Relaxed structures: P4/nmm SnO(001) on Pnma SrSnO3(010)

5 cells of SnO(001) on 2 of SrSnO3(010), with [2-10] along [101]; the film is strained by −4.8% and −4.8% in the plane and +4.3% along its normal. The learned potential PET-MAD placed the film on the substrate, for up to three pairs of terminations. DFT then relaxed up to 6 Å on each side of the interface, with the rest of the substrate held and the rest of the film rigid, and the same atoms of each slab alone.

The strained slab of P4/nmm SnO(001) alone (50 O and 50 Sn atoms), relaxed in r2SCAN+rVV10:
100
Lattice="5.7181 5.7189 0 -5.7181 5.7189 0 0 0 35.84" pbc="T T F"
Sn 0.409 4.258 6.55
Sn -0.734 0.826 6.55
Sn -3.021 5.402 6.55
Sn 1.553 7.689 6.551
Sn -1.878 8.833 6.55
O -0.162 2.542 7.765
O -3.593 3.686 7.765
O 2.125 3.686 7.766
O -1.306 4.829 7.766
O 4.413 4.83 7.766
O -4.737 5.973 7.766
O 0.982 5.973 7.765
O -2.449 7.117 7.766
O 3.268 7.117 7.766
O -0.162 8.261 7.766
Sn 1.553 1.97 8.977
Sn -1.877 3.114 8.977
Sn 2.697 5.401 8.977
Sn -0.733 6.545 8.977
Sn 0.41 9.976 8.978
Sn -0.729 0.82 11.731
Sn 0.415 4.252 11.731
Sn -3.016 5.395 11.731
Sn 1.559 7.683 11.731
Sn -1.872 8.827 11.731
O -0.156 2.535 12.941
O -3.587 3.679 12.941
O 2.131 3.68 12.942
O -1.3 4.824 12.942
O 4.418 4.823 12.941
O -4.731 5.967 12.942
O 0.987 5.966 12.941
O -2.443 7.11 12.941
O 3.275 7.111 12.942
O -0.156 8.255 12.942
Sn 1.56 1.963 14.153
Sn -1.871 3.107 14.153
Sn 2.703 5.395 14.153
Sn -0.728 6.538 14.153
Sn 0.416 9.97 14.153
Sn -0.729 0.82 16.709
Sn 0.415 4.252 16.709
Sn -3.016 5.395 16.709
Sn 1.559 7.683 16.709
Sn -1.872 8.827 16.709
O -0.156 2.535 17.919
O -3.587 3.679 17.919
O 2.131 3.68 17.921
O -1.3 4.824 17.921
O 4.418 4.823 17.919
O -4.731 5.967 17.921
O 0.987 5.966 17.919
O -2.443 7.11 17.919
O 3.275 7.111 17.921
O -0.156 8.255 17.921
Sn 1.56 1.963 19.132
Sn -1.871 3.107 19.132
Sn 2.703 5.395 19.132
Sn -0.728 6.538 19.132
Sn 0.416 9.97 19.132
Sn -0.729 0.82 21.687
Sn 0.415 4.252 21.687
Sn -3.016 5.395 21.687
Sn 1.559 7.683 21.687
Sn -1.872 8.827 21.687
O -0.156 2.535 22.897
O -3.587 3.679 22.897
O 2.131 3.68 22.899
O -1.3 4.824 22.899
O 4.418 4.823 22.897
O -4.731 5.967 22.899
O 0.987 5.966 22.897
O -2.443 7.11 22.897
O 3.275 7.111 22.899
O -0.156 8.255 22.899
Sn 1.56 1.963 24.11
Sn -1.871 3.107 24.11
Sn 2.703 5.395 24.11
Sn -0.728 6.538 24.11
Sn 0.416 9.97 24.11
Sn -0.735 0.829 26.901
Sn 0.408 4.261 26.901
Sn -3.023 5.404 26.901
Sn 1.552 7.692 26.901
Sn -1.879 8.836 26.901
O -0.166 2.545 28.109
O -3.597 3.689 28.109
O 2.123 3.688 28.11
O -1.308 4.832 28.11
O 4.409 4.832 28.109
O -4.739 5.976 28.11
O 0.978 5.976 28.109
O -2.453 7.12 28.109
O 3.266 7.12 28.11
O -0.165 8.264 28.11
Sn 1.55 1.972 29.334
Sn -1.881 3.116 29.334
Sn 2.694 5.404 29.334
Sn -0.737 6.548 29.334
Sn 0.406 9.979 29.334

The interface (110 O, 70 Sn and 20 Sr atoms), relaxed in r2SCAN+rVV10:
200
Lattice="5.7181 5.7189 0 -5.7181 5.7189 0 0 0 57.6" pbc="T T F"
O 1.213 1.623 6.52
O -4.073 4.479 6.534
O 1.645 4.479 6.534
O 1.213 7.342 6.52
Sn 2.814 2.834 6.772
Sn -5.67 5.696 6.775
Sn 0.049 5.696 6.775
Sn 2.814 8.553 6.772
O -1.304 4.16 6.974
O -1.552 7.02 6.974
O 4.166 7.02 6.974
O -1.304 9.879 6.974
Sr -0.033 2.729 8.697
Sr -2.823 5.586 8.697
Sr 2.895 5.586 8.697
Sr -0.033 8.448 8.697
O 2.499 2.912 8.769
O -5.355 5.779 8.771
O 0.363 5.779 8.771
O 2.499 8.631 8.769
O -1.234 4.094 10.488
O -1.626 6.952 10.491
O 4.093 6.952 10.491
O -1.234 9.813 10.488
Sn -2.855 2.859 10.783
Sn -0.003 5.719 10.782
Sn 5.715 5.719 10.782
Sn -2.855 8.578 10.783
O 1.242 1.615 11.058
O -4.101 4.475 11.058
O 1.617 4.475 11.058
O 1.242 7.334 11.058
O -2.479 2.789 12.796
Sr 0.029 3.007 12.796
O -0.38 5.648 12.796
O 5.338 5.648 12.796
Sr -2.888 5.867 12.796
Sr 2.83 5.867 12.796
O -2.479 8.508 12.796
Sr 0.029 8.726 12.796
O 1.242 1.615 14.535
O -4.101 4.475 14.535
O 1.617 4.475 14.535
O 1.242 7.334 14.535
Sn 0 0 14.817
Sn -2.859 2.859 14.817
Sn 2.859 2.86 14.817
Sn 0 5.719 14.817
O -1.242 4.103 15.099
O -1.617 6.963 15.099
O 4.101 6.963 15.099
O -1.242 9.822 15.099
Sr -0.029 2.712 16.837
O 2.479 2.93 16.837
Sr -2.83 5.571 16.837
Sr 2.888 5.571 16.837
O -5.338 5.79 16.837
O 0.38 5.79 16.837
Sr -0.029 8.431 16.837
O 2.479 8.649 16.837
O -1.242 4.103 18.575
O -1.617 6.963 18.575
O 4.101 6.963 18.575
O -1.242 9.822 18.575
Sn 0 0 18.857
Sn -2.859 2.859 18.857
Sn 2.859 2.86 18.857
Sn 0 5.719 18.857
O 1.242 1.615 19.139
O -4.101 4.475 19.139
O 1.617 4.475 19.139
O 1.242 7.334 19.139
Sr 2.841 5.876 20.85
O -2.505 2.788 20.877
Sr 0.016 3.01 20.855
O -0.37 5.635 20.875
O 5.36 5.647 20.876
Sr -2.883 5.875 20.853
O -2.481 8.497 20.874
Sr 0.03 8.741 20.855
O 1.204 1.664 22.635
O -4.05 4.525 22.646
O 1.66 4.505 22.623
O 1.192 7.366 22.64
Sn -0.012 5.698 22.908
Sn 5.714 5.721 22.915
Sn -2.837 8.568 22.907
Sn 2.86 8.566 22.915
O -1.194 4.036 23.127
O -1.671 6.892 23.13
O 4.043 6.905 23.098
O -1.172 9.764 23.113
Sr -2.942 5.522 24.748
Sr 2.779 5.554 24.712
Sr 0.11 2.711 24.751
Sr 0.062 8.376 24.75
O 2.608 2.959 24.924
O 0.291 5.77 24.925
O -5.428 5.85 24.929
O 2.54 8.658 24.928
Sn 1.755 2.583 28.206
Sn -1.58 3.724 28.203
Sn 2.955 5.992 28.189
Sn -0.47 7.209 28.202
Sn 0.677 10.543 28.209
O 3.551 7.697 29.349
O -3.281 4.274 29.425
O 2.346 4.305 29.403
O 4.655 5.404 29.384
O -1.028 5.49 29.373
O -4.499 6.551 29.428
O 1.256 6.605 29.361
O -2.223 7.751 29.384
O 0.072 3.159 29.516
O 0.104 8.864 29.514
Sn -0.495 1.402 30.631
Sn 0.664 4.907 30.626
Sn -2.754 6.019 30.609
Sn 1.851 8.279 30.624
Sn -1.651 9.445 30.632
Sn 1.818 2.585 33.269
Sn -1.613 3.728 33.269
Sn 2.962 6.016 33.269
Sn -0.469 7.16 33.269
Sn 0.674 10.591 33.269
O 0.103 3.156 34.48
O -3.328 4.3 34.48
O 2.39 4.3 34.478
O -1.041 5.443 34.478
O 4.677 5.444 34.48
O -4.471 6.587 34.478
O 1.247 6.588 34.48
O -2.184 7.732 34.48
O 3.534 7.731 34.478
O 0.103 8.875 34.478
Sn -0.468 1.44 35.691
Sn 0.675 4.872 35.691
Sn -2.756 6.015 35.691
Sn 1.819 8.303 35.691
Sn -1.612 9.447 35.691
Sn 1.818 2.585 38.247
Sn -1.613 3.728 38.247
Sn 2.962 6.016 38.247
Sn -0.469 7.16 38.247
Sn 0.674 10.591 38.247
O 0.103 3.156 39.458
O -3.328 4.3 39.458
O 2.39 4.3 39.457
O -1.041 5.443 39.457
O 4.677 5.444 39.458
O -4.471 6.587 39.457
O 1.247 6.588 39.458
O -2.184 7.732 39.458
O 3.534 7.731 39.457
O 0.103 8.875 39.457
Sn -0.468 1.44 40.669
Sn 0.675 4.872 40.669
Sn -2.756 6.015 40.669
Sn 1.819 8.303 40.669
Sn -1.612 9.447 40.669
Sn 1.818 2.585 43.225
Sn -1.613 3.728 43.225
Sn 2.962 6.016 43.225
Sn -0.469 7.16 43.225
Sn 0.674 10.591 43.225
O 0.103 3.156 44.436
O -3.328 4.3 44.436
O 2.39 4.3 44.435
O -1.041 5.443 44.435
O 4.677 5.444 44.436
O -4.471 6.587 44.435
O 1.247 6.588 44.436
O -2.184 7.732 44.436
O 3.534 7.731 44.435
O 0.103 8.875 44.435
Sn -0.468 1.44 45.647
Sn 0.675 4.872 45.647
Sn -2.756 6.015 45.647
Sn 1.819 8.303 45.647
Sn -1.612 9.447 45.647
Sn 1.811 2.594 48.438
Sn -1.62 3.737 48.438
Sn 2.955 6.025 48.438
Sn -0.476 7.169 48.438
Sn 0.668 10.6 48.438
O 0.094 3.165 49.647
O -3.336 4.309 49.647
O 2.381 4.309 49.646
O -1.05 5.453 49.646
O 4.669 5.453 49.647
O -4.481 6.597 49.646
O 1.238 6.597 49.647
O -2.193 7.74 49.647
O 3.524 7.741 49.646
O 0.094 8.884 49.646
Sn -0.478 1.449 50.872
Sn 0.666 4.881 50.872
Sn -2.765 6.024 50.872
Sn 1.809 8.312 50.872
Sn -1.622 9.456 50.872
